Relaxed point defects in BaFeO3 (Pm-3m)

Each is one defect in a periodic cell, named by the atoms that it adds and removes. Nearby atoms may have rearranged, and its site needn't be the most stable one. Unless it was free, the lattice is the bulk crystal's, which may come from another functional.

One O vacancy (Ba12Fe12O35, net moment 50.1 μB), relaxed in r2SCAN+U:
59
Lattice="3.9612 7.9223 3.9612 3.9612 3.9612 -7.9223 -7.9223 3.9612 3.9612" pbc="T T T"
O 2.036 4.07 -5.942
Fe 1.782 5.941 -5.941
O 2.039 5.938 -4.07
Ba -0.004 3.957 -3.953
O -1.994 5.945 -3.951
Ba 0 7.922 -3.961
O 5.942 9.903 -3.961
Ba 3.967 7.945 -3.933
O 0 1.987 -1.97
O 1.981 3.961 -1.981
O -3.956 5.95 -1.98
Fe -1.985 5.937 -1.985
Fe 1.993 5.948 -1.973
O -0.005 5.953 -1.992
O 1.998 7.895 -1.99
O -2.038 8.035 -1.985
Fe -1.782 9.904 -1.982
O 0.109 9.896 -1.986
Fe 2.033 9.91 -1.984
O 3.951 9.913 -1.996
Fe 5.963 9.896 -1.982
O -2.036 11.774 -1.98
O 1.981 11.883 -1.981
O -2.039 9.899 -0.125
Ba -0.003 3.993 -0.034
O -1.981 5.942 0
O 1.981 5.938 0.039
Ba -3.958 7.89 0.034
Ba 0.008 7.919 0.006
Ba 3.961 7.922 0
O 2 9.901 -0.037
O 5.941 9.907 -0.039
Ba 0.005 11.88 0.011
O -1.922 1.984 0.125
O -1.923 3.849 1.985
O -5.959 3.989 1.99
Fe -5.954 5.936 1.973
O -3.956 5.93 1.992
Fe -1.976 5.946 1.985
O -0.006 5.934 1.98
Fe 1.96 5.948 1.982
O -1.977 7.976 1.979
O 1.978 7.973 1.987
O -3.961 9.897 1.97
Fe -1.984 9.902 2
O 0 9.903 1.981
Fe 1.984 9.903 1.961
O -1.978 11.833 1.975
O 1.977 11.83 1.983
Ba -0.005 7.926 3.95
O -1.967 5.939 3.951
Ba -3.958 7.927 3.953
O -2 9.904 3.998
Ba -0.008 11.887 3.956
O -6 5.945 4.07
Fe -2.033 9.895 5.945
O -0.109 9.909 5.947
O -3.951 9.893 5.957
Ba -3.967 11.861 7.894
